Relaxed structures: Mo3Ag on amorphous HfO2

The learned potential PET-MAD made the oxide and the electrode by melting and quenching. DFT then relaxed the atoms toward forces of 0.1 eV/Å.

A periodic stack of oxide and electrode (Ag19Hf42Mo57O84), relaxed in r2SCAN:
202
Lattice="10.5 0 0 0 10.5 0 0 0 27.2124" pbc="T T T"
Hf 4.673 0.255 0.043
Hf 7.111 7.52 0.041
Hf 1.264 1.854 0.217
Hf 5.942 4.555 0.221
O 7.861 5.714 0.638
Hf 10.356 9.106 0.641
O 9.795 2.45 0.687
Hf 7.777 1.712 0.836
O 0.146 5.047 1.047
O 1.152 0.059 1.206
O 5.718 2.752 1.17
O 1.445 8.111 1.466
O 6.316 0.35 1.559
O 8.892 10.319 1.587
O 2.469 5.801 1.719
O 3.938 9.938 1.755
O 9.608 7.749 2.045
O 6.922 7.829 2.017
O 1.487 2.702 2.094
O 5.773 5.148 2.208
O 7.948 3.275 2.269
Hf 9.988 3.495 2.541
Hf 0.825 6.429 2.608
Hf 2.248 9.512 2.737
Hf 7.604 5.88 2.805
Hf 8.288 9.007 3.021
O 4.112 1.781 3.056
Hf 5.628 3.346 3.149
O 9.507 5.343 3.239
Hf 5.316 0.172 3.29
O 1.565 0.583 3.865
Hf 2.421 2.578 3.866
O 1.26 4.417 3.982
O 1.425 7.969 4
O 6.46 1.843 4.21
O 9.536 2.355 4.163
O 3.931 9.427 4.218
O 7.95 7.208 4.33
O 6.891 9.79 4.297
O 7.131 4.609 4.509
O 4.121 3.685 4.599
O 9.621 9.538 4.552
Hf 0 0.863 5.229
O 4.66 6.298 5.294
Hf 7.75 2.774 5.512
O 1.341 2.4 5.671
O 10.498 6.256 5.707
Hf 4.181 8.099 5.725
Hf 0.493 8.284 5.817
Hf 0.798 4.374 5.945
Hf 8.481 6.019 5.918
O 8.529 0.976 6.194
O 9.213 4.084 6.21
Hf 7.758 9.524 6.189
Hf 4.519 4.673 6.347
O 6.049 8.47 6.431
O 2.344 7.892 6.587
O 8.981 8.018 6.629
O 0.649 10.116 6.623
O 2.574 4.715 6.708
O 6.284 3.433 6.807
Ag 5.114 0.391 7.777
Ag 2.264 0.567 8.258
Mo 5.469 7.939 8.409
Mo 3.098 7.731 8.507
Ag 10.391 6.782 8.59
Mo 6.616 4.194 8.769
Mo 7.657 6.46 8.995
Ag 2.084 4.915 9.082
Ag 9.56 1.172 9.186
Ag 4.034 2.675 9.178
Ag 7.795 9.55 9.234
Ag 9.643 4.14 9.397
Mo 4.872 5.668 9.615
Ag 0.769 9.171 9.789
Mo 3.916 9.578 9.957
Ag 6.168 0.985 10.214
Ag 1.395 2.256 10.404
Mo 6.138 7.84 10.969
Mo 0.456 6.13 11.111
Mo 3.119 7.313 11.096
Mo 7.593 5.497 11.22
Mo 5.778 3.53 11.341
Mo 8.953 8.009 11.303
Mo 8.294 2.493 11.442
Mo 3.253 4.289 11.59
Mo 10.063 0.433 11.932
Mo 3.883 1.554 11.882
Mo 2.332 10.168 11.998
Mo 7.64 10.015 12.217
Mo 10.233 3.745 12.276
Mo 0.737 8.154 12.495
Mo 5.015 9.414 12.607
Mo 4.945 5.956 12.776
Mo 6.19 1.668 13.148
Mo 9.482 6.146 13.383
Mo 1.61 2.135 13.458
Mo 7.512 4.285 13.546
Mo 1.86 5.076 13.524
Mo 7.111 7.378 13.625
Mo 2.966 7.967 13.716
Mo 9.088 1.571 13.919
Mo 4.505 3.407 14.148
Mo 9.097 8.979 14.209
Mo 0.952 10.114 14.429
Mo 3.649 0.267 14.591
Mo 6.743 10.439 14.87
Mo 10.168 3.966 15.095
Mo 0.784 7.078 15.064
Mo 5.066 8.133 15.071
Mo 6.124 5.622 15.405
Mo 3.485 5.768 15.35
Mo 2.468 2.935 15.641
Mo 7.463 3.053 15.763
Mo 5.155 1.616 16.076
Mo 0.271 1.478 16.161
Mo 9.001 6.183 16.173
Mo 2.622 8.357 16.349
Mo 8.455 0.544 16.581
Mo 7.199 8.215 16.587
Mo 10.143 8.985 16.645
Mo 1.317 5 16.926
Mo 2.5 0.328 16.957
Mo 4.938 9.843 17.171
Ag 4.723 4.069 17.346
Mo 9.382 3.396 17.457
Mo 7.246 5.412 17.798
Ag 4.792 6.995 17.767
Mo 0.738 7.02 18.076
Ag 6.923 2.153 18.409
Ag 1.601 2.759 18.535
Mo 8.791 8.177 18.501
Ag 10.442 0.373 18.752
Ag 4.184 1.644 18.824
Mo 9.391 5.482 18.938
Ag 2.932 8.838 19.026
Ag 2.995 5.332 19.094
O 7.173 5.359 19.994
O 0.501 6.603 20.22
Hf 7.074 7.29 20.701
O 2.576 2.283 20.841
O 9.511 4.222 20.826
O 5.141 7.455 20.944
O 8.877 8.44 20.862
O 7.625 1.633 21.123
Hf 2.049 0.4 21.248
Hf 7.558 3.695 21.17
O 0.113 10.209 21.175
O 5.411 3.091 21.286
Hf 0.855 4.837 21.326
O 2.367 8.787 21.309
O 4.117 0.141 21.526
Hf 0.443 8.137 21.54
O 6.566 9.696 21.597
O 2.981 5.223 21.71
Hf 8.581 10.341 21.995
Hf 5.801 1.152 22.071
Hf 3.566 3.35 22.179
Hf 4.496 8.781 22.205
O 7.543 6.407 22.388
O 1.181 3.417 22.713
O 0.821 6.286 22.771
O 9.588 1.244 23.043
O 1.88 0.655 23.237
O 7.4 3.793 23.157
O 4.511 2.061 23.489
O 0.499 8.609 23.549
O 7.09 0.891 23.624
Hf 2.784 6.109 23.661
O 4.846 6.473 23.709
O 3.111 8.249 23.73
O 8.551 9.111 23.698
Hf 0.394 2.139 24.04
Hf 6.79 5.755 24.049
O 5.367 9.384 23.969
O 3.211 4.187 24.134
Hf 1.838 9.697 24.744
Hf 7.446 2.53 24.904
Hf 9.84 7.563 24.922
O 9.42 3.167 24.988
O 6.759 7.597 25.044
Hf 7.17 9.787 24.963
O 8.535 5.818 25.148
O 5.918 4.088 25.208
Hf 4.171 2.894 25.413
Hf 4.625 7.902 25.368
O 0.876 0.868 25.617
O 2.958 6.584 25.662
O 5.646 1.517 25.886
O 0.375 6.075 25.888
O 0.663 8.696 26.03
O 3.457 9.554 26.022
O 8.044 0.844 26.122
O 1.209 3.607 26.314
Hf 9.582 4.553 26.515
O 8.745 8.48 26.457
O 5.929 9.219 26.65
O 3.227 1.661 26.811
O 7.661 3.423 26.787
O 5.426 6.519 26.841
O 3.918 4.272 26.927
Hf 2.142 5.332 27.06

A periodic stack of oxide and electrode (Ag19Hf42Mo57O84), relaxed in r2SCAN:
202
Lattice="10.5 0 0 0 10.5 0 0 0 26.7506" pbc="T T T"
O 7.197 1.072 0.104
Hf 8.571 5.632 0.102
O 10.066 0.411 0.157
O 4.442 3.73 0.159
Hf 3.307 2.021 0.348
O 1.823 6.036 0.443
Hf 6.605 3.052 0.768
O 8.556 3.701 0.938
Hf 5.762 10.426 0.914
Hf 6.051 7.051 1.032
O 4.558 8.751 1.013
O 1.737 8.586 1.093
O 7.213 8.969 1.19
O 4.182 6.329 1.25
O 10.07 5.638 1.413
O 9.786 8.412 1.407
O 2.374 0.635 1.521
O 5.034 1.753 1.662
O 2.346 3.21 1.83
Hf 0.231 3.741 1.752
Hf 0.474 10.165 1.808
O 7.728 6.375 2.004
Hf 0.809 7.027 2.204
O 5.886 4.383 2.295
Hf 3.88 4.607 2.253
O 0.165 1.792 2.461
O 7.322 2.346 2.793
Hf 8.22 8.342 2.932
O 5.897 10.251 2.937
O 9.058 10.274 2.86
O 5.899 7.704 3.212
Hf 4.192 8.92 3.224
O 1.216 5.051 3.253
O 2.555 7.547 3.32
Hf 2.341 1.583 3.419
Hf 7.526 4.623 3.492
Hf 8.984 1.534 3.786
O 3.943 2.957 3.813
O 9.405 3.71 3.774
O 9.911 7.4 3.758
O 1.236 10.189 3.795
Hf 5.617 1.578 3.884
O 3.81 0.314 3.975
O 4.039 5.455 4.011
O 7.652 6.194 4.699
O 1.298 2.354 4.887
O 6.333 3.772 4.881
O 7.895 8.708 4.918
O 7.315 1.047 4.97
Hf 0.674 4.198 5.057
O 4.213 8.309 5.138
Hf 2.929 6.762 5.201
O 9.741 0.674 5.516
Hf 6.139 7.481 5.53
Hf 4.467 4.057 5.619
O 1.192 7.76 5.725
Hf 9.306 7.173 5.808
Hf 0.894 9.778 5.752
O 4.789 1.875 5.921
O 2.426 4.822 5.862
O 10.026 5.352 6.185
O 4.858 6.041 6.222
Hf 8.013 10.251 6.35
O 5.988 9.518 6.375
O 9.679 9.001 6.715
O 2.554 10.264 6.706
Hf 4.484 0.236 6.943
O 7.516 7.151 7.049
Ag 7.277 3.582 7.183
Ag 9.797 2.261 7.421
Ag 1.879 3.32 8.058
Mo 9.834 4.892 8.332
Ag 1.842 6.272 8.321
Ag 7.026 1.193 8.686
Mo 7.715 6.069 8.845
Ag 4.563 6.912 8.929
Ag 10.04 7.842 8.864
Ag 6.803 8.788 8.914
Ag 2.424 9.036 8.938
Ag 4.203 2.316 9.086
Ag 10.05 0.262 9.203
Mo 6.11 4.242 9.692
Mo 8.514 3.283 9.791
Ag 4.88 10.376 10.002
Mo 3.292 4.766 10.236
Ag 2.066 0.819 10.434
Mo 0.446 3.283 10.444
Mo 10.157 5.692 10.796
Mo 2.095 7.135 10.933
Mo 7.816 10.281 11.003
Mo 8.028 7.477 11.165
Mo 0.062 8.808 11.371
Mo 6.675 2.188 11.573
Mo 5.416 7.363 11.576
Mo 7.414 5.092 11.66
Mo 9.947 0.666 11.949
Mo 3.272 9.209 11.934
Mo 4.278 1.965 12.058
Mo 2.013 4.383 12.185
Mo 4.88 4.587 12.168
Mo 9.498 3.398 12.643
Mo 5.985 9.643 12.68
Ag 1.515 1.84 12.997
Mo 3.309 6.536 13.163
Mo 0.565 6.298 13.348
Mo 8.859 8.809 13.277
Mo 7.991 1.005 13.583
Mo 1.391 8.913 13.554
Mo 8.716 5.728 13.836
Mo 6.618 3.611 13.857
Mo 6.362 6.909 13.938
Mo 3.389 0.39 14.064
Ag 3.666 3.429 14.438
Mo 5.682 1.177 14.734
Mo 0.802 3.863 14.729
Mo 4.363 8.617 14.653
Mo 10.055 0.462 14.849
Mo 8.873 3.004 15.291
Mo 10.128 8.046 15.278
Mo 7.323 9.28 15.31
Mo 2.047 6.701 15.509
Mo 4.505 5.746 15.628
Mo 7.19 5.056 15.962
Mo 1.768 9.726 16.07
Mo 3.112 1.692 16.44
Mo 10.239 5.273 16.589
Mo 7.794 1.036 16.745
Mo 5.662 2.894 16.68
Mo 4.825 10.152 16.712
Mo 2.013 4.109 16.941
Mo 8.264 7.253 16.854
Mo 5.752 7.461 17.073
Mo 0.409 2.123 17.208
Mo 3.191 8.009 17.305
Mo 9.882 9.693 17.318
Mo 8.422 3.385 17.838
Mo 0.525 7.469 17.926
Mo 6.178 4.945 18.102
Mo 2.054 0.395 18.25
Mo 7.579 9.255 18.25
Ag 3.572 5.684 18.732
Ag 6.228 1.366 18.994
Ag 9.217 1.086 19.301
Ag 4.766 8.81 19.322
O 7.629 4.52 19.601
O 10.469 6.98 19.798
Hf 8.295 6.528 20.002
O 2.609 1.049 20.099
O 7.798 8.541 20.183
Hf 1.304 2.62 20.368
O 1.748 4.539 20.787
O 5.099 2.765 20.866
O 5.436 10.229 20.906
O 6.744 6.251 21.244
O 10.173 2.243 21.307
Hf 6.319 4.311 21.347
Hf 4.126 1.129 21.471
Hf 0.907 6.317 21.451
O 9.42 5.865 21.782
Hf 7.068 9.447 21.819
O 9.078 10.276 21.92
O 2.98 6.393 22.09
O 2.532 2.458 22.206
O 7.823 3.493 22.372
O 3.027 9.912 22.517
O 0.978 8.033 22.596
Hf 8.829 1.673 22.678
Hf 2.944 4.366 22.669
O 6.946 0.824 22.793
O 4.984 4.542 22.995
O 5.338 8.305 23.028
Hf 3.255 8.04 23.227
O 8.112 8.296 23.207
O 0.941 5.031 23.28
Hf 10.085 9.216 23.372
Hf 9.026 4.85 23.453
O 4.568 1.278 23.556
O 0.733 0.367 23.939
O 9.704 2.992 24.06
O 7.229 5.585 24.162
Hf 2.911 0.4 24.292
Hf 6.647 7.567 24.399
O 8.716 0.677 24.659
Hf 6.302 1.016 24.726
O 3.11 4.307 24.724
O 2.327 6.892 24.826
Hf 5.233 4.669 25.095
O 3.185 9.13 25.078
O 9.787 5.571 25.242
O 9.875 8.642 25.226
O 6.389 2.963 25.297
Hf 0 1.688 25.4
Hf 1.339 5.207 25.352
O 6.637 9.538 25.359
O 5.003 6.781 25.523
O 2.061 1.713 25.576
O 4.551 0.753 26.045
O 7.681 7.377 26.223
Hf 8.567 9.511 26.35
O 0.543 3.473 26.51
Hf 3.066 7.617 26.623
O 6.574 5.108 26.744

A periodic stack of oxide and electrode (Ag19Hf42Mo57O84), relaxed in r2SCAN:
202
Lattice="10.5 0 0 0 10.5 0 0 0 26.4459" pbc="T T T"
O 2.588 8.163 0.242
Hf 4.74 5.776 0.398
Hf 0.922 1.242 0.557
O 9.153 1.033 0.683
Hf 7.816 3.957 0.694
O 7.191 9.467 0.712
O 9.1 7.658 0.784
O 6.82 5.701 0.875
Hf 3.697 2.928 0.958
O 5.151 1.26 1.081
O 0.342 9.696 1.091
O 1.647 3.309 1.374
Hf 0.771 7.647 1.353
O 5.072 7.566 1.385
Hf 3.785 9.365 1.516
Hf 7.113 7.647 1.571
O 2.458 0.344 1.668
O 9.432 3.686 1.977
O 4.099 4.741 2.009
O 7.106 2.645 2.123
O 0.411 1.521 2.637
Hf 8.845 1.597 2.593
O 0.636 6.089 2.71
O 2.329 8.348 2.822
O 3.898 2.42 2.956
O 7.457 0.298 3.134
Hf 5.712 1.425 3.089
O 10.25 8.491 3.15
O 4.634 10.036 3.263
O 7.01 8.29 3.395
Hf 0.941 10.165 3.375
Hf 0.464 3.782 3.486
O 7.674 5.89 3.614
Hf 4.099 4.153 4.018
O 2.202 4.742 4.186
Hf 9.683 6.875 4.213
O 9.032 2.642 4.315
O 4.567 6.12 4.322
Hf 2.425 6.858 4.277
O 5.97 3.234 4.41
O 9.713 0.165 4.52
Hf 7.801 4.218 4.848
O 9.796 4.893 4.765
O 2.252 0.133 4.861
Hf 6.343 6.949 4.909
Hf 7.692 9.724 4.894
O 5.969 0.708 5.095
O 0.887 2.556 5.171
O 0.809 7.092 5.341
Hf 4.223 9.767 5.268
O 8.464 7.893 5.44
O 3.307 8.069 5.552
O 5.969 8.743 5.731
O 3.802 3.04 5.796
Hf 9.522 1.677 6.09
O 6.823 5.439 6.096
Hf 2.247 1.662 6.334
Hf 5.568 2.178 6.394
O 7.614 2.752 6.366
O 8.242 0.16 6.631
O 4.049 0.666 6.733
O 0.584 0.906 7.292
Ag 10.147 7.693 7.423
Ag 2.512 6.662 7.735
Ag 0.078 4.843 7.843
Ag 5.248 5.213 7.876
Ag 2.726 3.798 8.356
Ag 8.13 3.472 8.533
Mo 8.372 0.01 8.639
Ag 5.636 9.988 8.96
Mo 0.129 2.2 9.139
Mo 0.28 10.102 9.11
Ag 5.055 2.478 9.186
Ag 3.15 8.831 9.39
Mo 8.509 8.285 9.634
Mo 6.053 7.194 9.899
Mo 8.852 5.859 10.013
Mo 0.73 7.21 9.958
Mo 2.257 1.597 10.227
Mo 3.762 5.988 10.175
Mo 7.307 1.477 10.444
Mo 1.13 4.655 10.479
Mo 6.408 4.714 10.472
Mo 9.717 0.528 11.176
Mo 4.423 0.548 11.302
Mo 8.863 3.537 11.292
Mo 3.55 3.648 11.311
Mo 7.199 9.646 11.425
Mo 1.814 9.834 11.639
Mo 4.744 8.415 11.822
Mo 9.997 8.343 11.852
Mo 2.341 7.115 12.024
Mo 7.588 6.996 12.115
Mo 0.761 2.607 12.153
Mo 5.879 2.766 12.217
Mo 10.329 5.648 12.396
Mo 5.103 5.793 12.464
Mo 8.258 1.607 13.2
Mo 3.048 1.651 13.186
Mo 7.491 4.579 13.344
Mo 2.182 4.667 13.344
Mo 5.813 0.35 13.514
Mo 0.513 0.364 13.685
Mo 3.34 9.506 13.849
Mo 8.628 9.491 13.849
Mo 0.965 8.153 14.111
Mo 6.216 8.235 14.061
Mo 9.825 3.638 14.29
Mo 4.584 3.793 14.308
Mo 3.721 6.822 14.499
Mo 9.024 6.784 14.471
Mo 1.739 2.745 15.129
Mo 6.944 2.675 15.186
Mo 0.902 5.72 15.275
Mo 6.139 5.716 15.307
Mo 4.458 1.391 15.635
Mo 1.969 0.13 15.736
Mo 9.492 1.361 15.825
Mo 7.246 0.092 15.873
Mo 4.86 9.289 16.043
Mo 8.388 4.702 16.128
Mo 10.096 9.237 16.072
Mo 3.088 4.782 16.157
Mo 7.533 7.929 16.279
Ag 2.131 7.796 16.781
Ag 0.434 3.835 17.339
Ag 5.722 3.81 17.444
Ag 4.72 6.814 17.403
Ag 9.985 6.67 17.537
Ag 2.74 2.319 17.706
Ag 0.339 0.798 18.14
Mo 5.326 0.998 18.122
Mo 8.571 9.293 18.248
Ag 3.027 9.903 18.172
Ag 7.309 6.177 18.314
Mo 7.758 1.154 18.429
Mo 6.022 9.17 18.426
Ag 8.68 3.834 18.767
O 3.654 5.545 19.568
O 4.235 1.871 19.709
Hf 1.779 5.176 19.798
O 0.682 6.862 20.012
Hf 1.011 8.953 20.048
O 9.317 8.768 20.063
O 5.36 8.108 20.25
O 7.996 1.688 20.41
O 1.522 3.212 20.418
O 0.58 0.377 20.487
Hf 5.379 5.951 20.467
Hf 2.4 1.354 20.72
O 6.203 4.042 20.801
Hf 5.956 1.987 20.899
O 2.769 9.607 20.901
O 9.716 4.801 21.112
Hf 8.459 10.235 21.322
O 7.36 6.229 21.404
Hf 9.392 6.987 21.37
O 6.444 0.031 21.529
Hf 4.715 9.503 21.55
O 2.043 5.245 21.844
O 4.113 1.067 22.034
O 0.319 8.427 21.998
Hf 7.903 4.291 22.12
Hf 0.665 3.748 22.325
O 4.734 6.169 22.316
O 7.97 8.451 22.298
O 1.678 1.942 22.647
O 6.865 2.563 22.754
O 9.604 0.367 22.875
O 9.385 3.174 23.14
O 9.289 6.17 23.22
Hf 6.583 7.164 23.288
O 5.09 8.666 23.306
Hf 3.093 5.537 23.623
Hf 0.597 9.589 23.592
O 4.008 3.561 23.677
O 6.846 5.028 23.721
Hf 3.245 1.586 23.947
O 2.242 7.326 23.863
O 2.577 10.072 23.999
O 1.325 4.465 24.108
Hf 5.898 3.332 24.361
O 5.173 1.371 24.575
Hf 9.173 1.716 24.557
O 7.92 0.086 24.939
O 4.616 6.596 24.931
Hf 3.555 8.403 24.853
O 10.1 8.453 24.853
O 7.434 7.433 25.048
O 0.146 0.33 25.205
Hf 9.254 6.597 25.161
O 7.5 2.576 25.573
O 0.065 2.67 25.701
O 2.674 1.885 25.875
O 9.175 4.77 25.922
Hf 6.207 0.416 26.009
Hf 0.976 4.405 26.141
O 3.009 4.827 26.068
O 4.679 9.626 26.09
O 5.391 3.815 26.34
O 0.603 6.364 26.252
Hf 9.116 9.597 26.321

A periodic stack of oxide and electrode (Ag19Hf42Mo57O84), relaxed in r2SCAN:
202
Lattice="10.5 0 0 0 10.5 0 0 0 26.8886" pbc="T T T"
Hf 5.605 1.844 0.109
Hf 8.32 4.577 0.279
Hf 8.5 9.31 0.312
O 1.751 0.207 0.598
Hf 5.595 6.803 0.628
O 4.304 0.42 0.668
O 9.9 7.899 0.793
O 1.707 5.253 1.071
O 6.849 8.506 1.05
O 7.021 0.787 1.174
O 1.928 7.96 1.252
O 4.972 3.276 1.392
O 4.355 8.526 1.466
O 2.514 2.932 1.647
O 7.142 5.805 1.552
O 9.727 5.136 1.696
O 0.007 2.181 1.757
O 9.591 10.117 1.946
O 7.974 3.343 2.06
O 4.287 6.05 2.233
Hf 2.749 0.972 2.283
Hf 5.789 9.925 2.325
Hf 8.639 1.456 2.461
Hf 0.757 4.007 2.465
Hf 0.154 8.454 2.651
Hf 3.273 7.703 2.987
O 4.432 0.577 3.152
Hf 4.464 4.118 3.151
O 1.959 9.63 3.231
Hf 8.208 5.224 3.283
O 7.399 0.013 3.505
O 1.399 6.867 3.513
O 9.185 7.185 3.461
O 2.391 4.39 3.817
O 5.22 8.563 3.789
O 6.145 4.838 3.938
O 1.946 1.642 4.022
O 9.886 4.134 4.096
O 9.234 1.614 4.362
O 4.465 2.702 4.676
O 10.202 9.35 4.722
O 3.255 7.603 5.055
Hf 1.439 10.472 5.126
O 7.97 5.841 5.311
Hf 2.02 5.991 5.298
Hf 8.159 0.019 5.363
Hf 9.272 7.382 5.479
Hf 2.599 2.978 5.59
Hf 4.799 8.887 5.695
O 6.112 0.106 5.833
O 3.871 5.034 5.786
Hf 9.924 2.922 5.903
Hf 5.932 5.402 5.968
O 3.167 10.148 5.96
O 1.108 4.222 6.128
O 0.933 1.655 6.204
O 0.526 6.918 6.234
O 8.056 8.726 6.172
O 6.596 3.453 6.348
Hf 5.38 1.888 6.422
O 5.598 7.291 6.481
O 8.715 1.397 6.737
O 3.6 2.447 7.219
Mo 6.937 3.526 8.432
Ag 8.072 9.062 8.434
Ag 3.67 10.239 8.44
Ag 0.45 6.322 8.501
Ag 7.673 6.408 8.571
Mo 8.446 1.502 8.763
Ag 5.201 7.957 8.946
Ag 0.445 10.071 8.95
Ag 3.333 5.832 9.089
Mo 4.62 2.707 9.168
Ag 1.714 3.675 9.287
Mo 6.074 0.722 9.616
Mo 9.139 4.343 9.586
Ag 2.397 8.234 9.9
Mo 5.792 4.896 10.051
Ag 2.355 1.188 10.364
Mo 10.128 2.299 10.476
Mo 9.761 7.585 10.716
Mo 8.715 10.389 10.674
Mo 6.87 8.445 11.041
Mo 7.443 2.76 11.181
Mo 0.419 5.319 11.198
Mo 4.544 9.884 11.427
Mo 7.999 5.924 11.501
Mo 3.288 4.743 11.703
Mo 4.695 2.268 11.768
Ag 0.854 9.636 11.768
Mo 5.021 7.019 11.861
Mo 1.857 6.957 12.337
Mo 6.746 0.412 12.387
Mo 1.541 2.968 12.456
Mo 9.539 1.162 12.772
Mo 9.168 4.123 12.81
Mo 5.973 4.537 12.807
Mo 8.719 8.837 12.901
Mo 2.534 0.759 13.234
Mo 3.224 8.743 13.549
Mo 10.113 6.839 13.644
Mo 4.047 6.119 14.025
Mo 7.215 6.561 13.955
Mo 7.134 2.641 14.11
Mo 4.013 3.332 14.096
Mo 1.322 4.806 14.088
Mo 5.943 8.731 14.081
Mo 4.914 0.697 14.232
Mo 0.502 9.899 14.559
Mo 10.231 2.366 14.732
Mo 8.058 0.321 14.838
Mo 1.792 7.47 15.298
Ag 8.866 4.782 15.521
Mo 2.246 2.035 15.586
Mo 8.991 8.563 15.62
Mo 5.939 4.707 15.807
Mo 3.37 10.029 15.906
Mo 3.316 4.788 16.096
Mo 4.53 7.527 16.16
Mo 4.871 2.163 16.508
Mo 7.049 7.191 16.464
Mo 7.722 2.238 16.651
Mo 6.248 9.981 16.676
Mo 9.876 0.72 16.908
Mo 0.989 9.346 17.028
Ag 0.682 3.856 17.125
Ag 10.228 6.558 17.103
Mo 2.262 1.162 18.045
Ag 2.218 6.297 18.118
Ag 7.927 5.149 18.174
Mo 3.375 3.329 18.28
Mo 8.829 8.882 18.294
Ag 5.014 5.76 18.351
Mo 3.653 8.735 18.366
Mo 7.686 0.418 18.634
Mo 4.623 0.466 18.556
Mo 6.178 8.358 18.622
Ag 6.201 3.11 18.866
Ag 9.422 2.729 18.964
O 1.301 1.054 19.987
Hf 0.863 9.565 19.961
O 9.802 8.132 20.185
O 2.679 8.784 20.389
O 3.317 3.682 20.517
O 4.559 0.519 20.723
O 7.376 0.741 20.669
O 6.619 8.39 20.774
Hf 2.93 1.735 20.898
O 6.653 3.363 21.138
O 8.391 5.628 21.103
Hf 4.562 8.934 21.172
O 9.7 2.785 21.325
O 4.726 6.694 21.379
O 10.077 10.385 21.405
O 1.518 5.865 21.597
Hf 8.204 9.665 21.613
Hf 3.352 5.263 21.733
Hf 10.225 6.766 21.701
Hf 5.969 1.625 21.927
Hf 6.726 6.667 21.884
Hf 8.277 3.893 22.181
O 1.978 0.598 22.52
Hf 10.425 1.467 22.635
O 8.48 7.733 22.615
O 6.102 10.116 22.645
O 4.096 2.068 22.696
O 0.648 8.2 22.774
O 3.697 8.8 23.062
O 8.595 0.456 23.264
O 1.383 3.041 23.302
O 7.095 5.221 23.402
O 9.766 5.479 23.362
O 4.218 4.813 23.461
O 6.667 2.636 23.583
O 6.259 7.597 23.699
Hf 1.833 9.333 23.782
O 9.282 2.861 23.861
Hf 2.799 1.803 24.239
Hf 5.312 9.275 24.366
Hf 8.248 6.785 24.53
O 0.853 0.635 24.683
Hf 0.267 4.221 24.659
Hf 7.918 1.525 24.816
Hf 5.656 4.421 24.756
O 3.437 10.406 24.991
O 6.29 0.425 25.38
O 8.421 8.502 25.415
O 4.356 2.807 25.519
O 1.772 5.32 25.48
O 1.732 8.261 25.568
O 1.826 2.743 25.859
O 6.98 5.834 25.901
O 9.635 5.861 25.879
O 4.762 8.179 25.98
O 7.065 3.129 26.121
O 9.087 0.654 26.316
O 9.861 3.335 26.307
O 4.575 5.335 26.371
Hf 0.393 1.485 26.668
Hf 3.006 4.129 26.844
Hf 0.878 6.739 26.766
Hf 3.142 9.245 26.819
